Relaxed crystal structures

LaScC2 (P42/mmc), relaxed in r2SCAN+rVV10:
{"group": "P4_2/mmc", "cell": {"a": 4.699, "c": 6.221}, "sites": [["La", "2e", 0, 0, 0.25], ["Sc", "2f", 0.5, 0.5, 0.25], ["C", "4k", 0.1453, 0.5, 0.5]]}

LaScC2 (I-4), relaxed in r2SCAN+rVV10:
{"group": "I-4", "cell": {"a": 7.937, "c": 8.531}, "sites": [["La", "8g", 0.304, 0.0241, 0.9207], ["Sc", "8g", 0.0219, 0.8245, 0.651], ["C", "8g", 0.4408, 0.7257, 0.8906], ["C", "4e", 0, 0, 0.0847], ["C", "4f", 0, 0.5, 0.8241]]}

LaScC2 (P1), no spin, relaxed in r2SCAN+rVV10:
{"group": "P1", "cell": {"a": 8.456, "b": 7.832, "c": 7.035, "alpha": 53.6, "beta": 51.84, "gamma": 85.86}, "sites": [["La", "1a", 0.383, 0.103, 0.841], ["La", "1a", 0.797, 0.0173, 0.8295], ["La", "1a", 0.9978, 0.6069, 0.1372], ["La", "1a", 0.863, 0.2324, 0.1057], ["Sc", "1a", 0.3332, 0.1221, 0.3221], ["Sc", "1a", 0.3612, 0.5303, 0.3018], ["Sc", "1a", 0.4923, 0.5932, 0.6765], ["Sc", "1a", 0.8321, 0.7062, 0.6409], ["C", "1a", 0.5344, 0.8157, 0.7766], ["C", "1a", 0.6789, 0.3605, 0.8108], ["C", "1a", 0.6615, 0.5451, 0.2104], ["C", "1a", 0.154, 0.2586, 0.1749], ["C", "1a", 0.9748, 0.929, 0.1236], ["C", "1a", 0.1208, 0.0896, 0.7691], ["C", "1a", 0.3342, 0.7514, 0.4639], ["C", "1a", 0.1572, 0.7279, 0.5201]]}

LaScC2 (C2/m), relaxed in r2SCAN+rVV10:
{"group": "C2/m", "cell": {"a": 13.333, "b": 3.698, "c": 6.322, "beta": 102.3}, "sites": [["La", "4i", 0.1297, 0.5, 0.8722], ["Sc", "4i", 0.169, 0, 0.37], ["C", "4i", 0.2515, 0.5, 0.2709], ["C", "4i", 0.034, 0, 0.0898]]}

LaScC2 (C2/m), relaxed in r2SCAN+rVV10:
{"group": "C2/m", "cell": {"a": 7.124, "b": 3.776, "c": 11.746, "beta": 119.6}, "sites": [["La", "4i", 0.234, 0, 0.333], ["Sc", "4i", 0.7348, 0, 0.0921], ["C", "4i", 0.447, 0, 0.1363], ["C", "4i", 0.0396, 0, 0.4603]]}

LaScC2 (P2/m), relaxed in r2SCAN+rVV10:
{"group": "P2/m", "cell": {"a": 9.531, "b": 3.717, "c": 6.242, "beta": 94.7}, "sites": [["La", "1d", 0.5, 0, 0], ["La", "2n", 0.1865, 0.5, 0.8025], ["Sc", "1h", 0.5, 0.5, 0.5], ["Sc", "2m", 0.2397, 0, 0.3105], ["C", "2n", 0.3315, 0.5, 0.176], ["C", "2m", 0.3316, 0, 0.6419], ["C", "2m", 0.0265, 0, 0.0964]]}

LaScC2 (P21/m), relaxed in r2SCAN+rVV10:
{"group": "P2_1/m", "cell": {"a": 8.614, "b": 3.563, "c": 9.495, "beta": 91.12}, "sites": [["La", "2e", 0.3203, 0.75, 0.4013], ["La", "2e", 0.3227, 0.75, 0.8637], ["Sc", "2e", 0.0866, 0.25, 0.1205], ["Sc", "2e", 0.0503, 0.25, 0.6319], ["C", "2e", 0.1138, 0.25, 0.3898], ["C", "2e", 0.1042, 0.25, 0.8681], ["C", "2e", 0.2804, 0.75, 0.1318], ["C", "2e", 0.4293, 0.75, 0.1384]]}

LaScC2 (Pbam), relaxed in r2SCAN+rVV10:
{"group": "Pbam", "cell": {"a": 5.416, "b": 13.97, "c": 3.51}, "sites": [["La", "4h", 0.2812, 0.0879, 0.5], ["Sc", "4g", 0.8092, 0.1932, 0], ["C", "4h", 1.0559, 0.2527, 0.5], ["C", "4g", 0.9405, 0.0422, 0]]}

LaScC2 (P21/m), relaxed in r2SCAN+rVV10:
{"group": "P2_1/m", "cell": {"a": 7.018, "b": 3.707, "c": 12.442, "beta": 76.42}, "sites": [["La", "2e", 0.2131, 0.25, 0.7357], ["La", "2e", 0.2616, 0.75, 0.0055], ["Sc", "2e", 0.3966, 0.25, 0.2319], ["Sc", "2e", 0.3564, 0.75, 0.4627], ["C", "2e", 0.541, 0.75, 0.1453], ["C", "2e", 0.5193, 0.25, 0.3909], ["C", "2e", 0.1138, 0.25, 0.1784], ["C", "2e", 0.9824, 0.25, 0.1216]]}

LaScC2 (Pm), relaxed in r2SCAN+rVV10:
{"group": "Pm", "cell": {"a": 6.929, "b": 3.581, "c": 6.231, "beta": 65.3}, "sites": [["La", "1b", 0.26, 0.5, 0.715], ["La", "1a", 0.7514, 0, 0.6459], ["Sc", "1a", 0.3217, 0, 0.17], ["Sc", "1b", 0.6835, 0.5, 0.1711], ["C", "1b", 0.5028, 0.5, 0.9409], ["C", "1a", 0.4809, 0, 0.4139], ["C", "1a", 0.0004, 0, 0.1168], ["C", "1a", 0.924, 0, 0.9584]]}

LaScC2 (C2/m), relaxed in r2SCAN+rVV10:
{"group": "C2/m", "cell": {"a": 13.082, "b": 3.466, "c": 6.312, "beta": 97.4}, "sites": [["La", "4i", 0.1317, 0, 0.3748], ["Sc", "4i", 0.158, 0.5, 0.8966], ["C", "4i", 0.2599, 0, 0.7659], ["C", "4i", 0.0418, 0, 0.9558]]}

LaScC2 (Pnma), relaxed in r2SCAN+rVV10:
{"group": "Pnma", "cell": {"a": 6.674, "b": 3.945, "c": 9.342}, "sites": [["La", "4c", -0.0287, 0.25, 0.6625], ["Sc", "4c", 0.1274, 0.25, 0.0908], ["C", "4c", 0.7973, 0.25, 0.1933], ["C", "4c", 0.7684, 0.25, 0.0374]]}

LaScC2 (Pm), relaxed in r2SCAN+rVV10:
{"group": "Pm", "cell": {"a": 3.936, "b": 4.059, "c": 4.526, "beta": 103.94}, "sites": [["La", "1a", 0, 0, 0], ["Sc", "1b", 0.3722, 0.5, 0.5533], ["C", "1b", 0.5325, 0.5, 0.0619], ["C", "1b", 0.8164, 0.5, 0.3066]]}

LaScC2 (P21/c), relaxed in r2SCAN+rVV10:
{"group": "P2_1/a", "cell": {"a": 6.82, "b": 3.94, "c": 11.011, "beta": 110.96}, "sites": [["La", "4e", 0.1962, 0.9403, 0.3333], ["Sc", "4e", 0.7195, 0.0263, 0.092], ["C", "4e", 0.4106, -0.0242, 0.1352], ["C", "4e", 0.9288, 0.0967, 0.4595]]}

LaScC2 (P-1), relaxed in r2SCAN+rVV10:
{"group": "P-1", "cell": {"a": 5.088, "b": 5.189, "c": 10.55, "alpha": 99.47, "beta": 94.01, "gamma": 90.87}, "sites": [["La", "2i", 0.783, 0.0913, 0.3435], ["La", "2i", 0.3016, 0.6286, 0.346], ["Sc", "2i", 0.2604, 0.031, 0.1028], ["Sc", "2i", 0.7584, 0.5454, 0.0918], ["C", "2i", 0.776, -0.0087, 0.1123], ["C", "2i", 0.2855, 0.5437, 0.1205], ["C", "2i", 0.2825, 1.1417, 0.33], ["C", "2i", 0.2896, 0.157, 0.4556]]}

LaScC2 (C2/m), no spin, relaxed in r2SCAN+rVV10:
{"group": "C2/m", "cell": {"a": 7.128, "b": 3.775, "c": 10.295, "beta": 82.64}, "sites": [["La", "4i", 0.4007, 0, 0.333], ["Sc", "4i", 0.1427, 0, 0.0921], ["C", "4i", 0.0794, 0, 0.4604], ["C", "4i", 0.1891, 0, 0.8637]]}

LaScC2 (C2/m), relaxed in r2SCAN+rVV10:
{"group": "C2/m", "cell": {"a": 7.066, "b": 3.772, "c": 10.661, "beta": 103.49}, "sites": [["La", "4i", 0.0739, 0, 0.335], ["Sc", "4i", 0.6927, 0, 0.0911], ["C", "4i", 0.3851, 0, 0.1347], ["C", "4i", 0.4094, 0, 0.468]]}

LaScC2 (C2/m), relaxed in r2SCAN+rVV10:
{"group": "C2/m", "cell": {"a": 12.679, "b": 3.637, "c": 13.167, "beta": 115.17}, "sites": [["La", "4i", 0.0012, 0, 0.3195], ["La", "4i", 0.12, 0, 0.9577], ["Sc", "4i", 0.2978, 0, 0.4337], ["Sc", "4i", 0.3096, 0, 0.7836], ["C", "4i", 0.3151, 0, 0.2719], ["C", "4i", 0.3088, 0, 0.1671], ["C", "4i", 0.3303, 0, 0.6186], ["C", "4i", 0.4591, 0, 0.946]]}

LaScC2 (C2/m), relaxed in r2SCAN:
{"group": "C2/m", "cell": {"a": 12.73, "b": 3.65, "c": 13.196, "beta": 115.16}, "sites": [["La", "4i", 0.0011, 0, 0.3208], ["La", "4i", 0.1196, 0, 0.9579], ["Sc", "4i", 0.2964, 0, 0.433], ["Sc", "4i", 0.31, 0, 0.7837], ["C", "4i", 0.3142, 0, 0.2714], ["C", "4i", 0.3089, 0, 0.1673], ["C", "4i", 0.3309, 0, 0.6185], ["C", "4i", 0.459, 0, 0.9463]]}
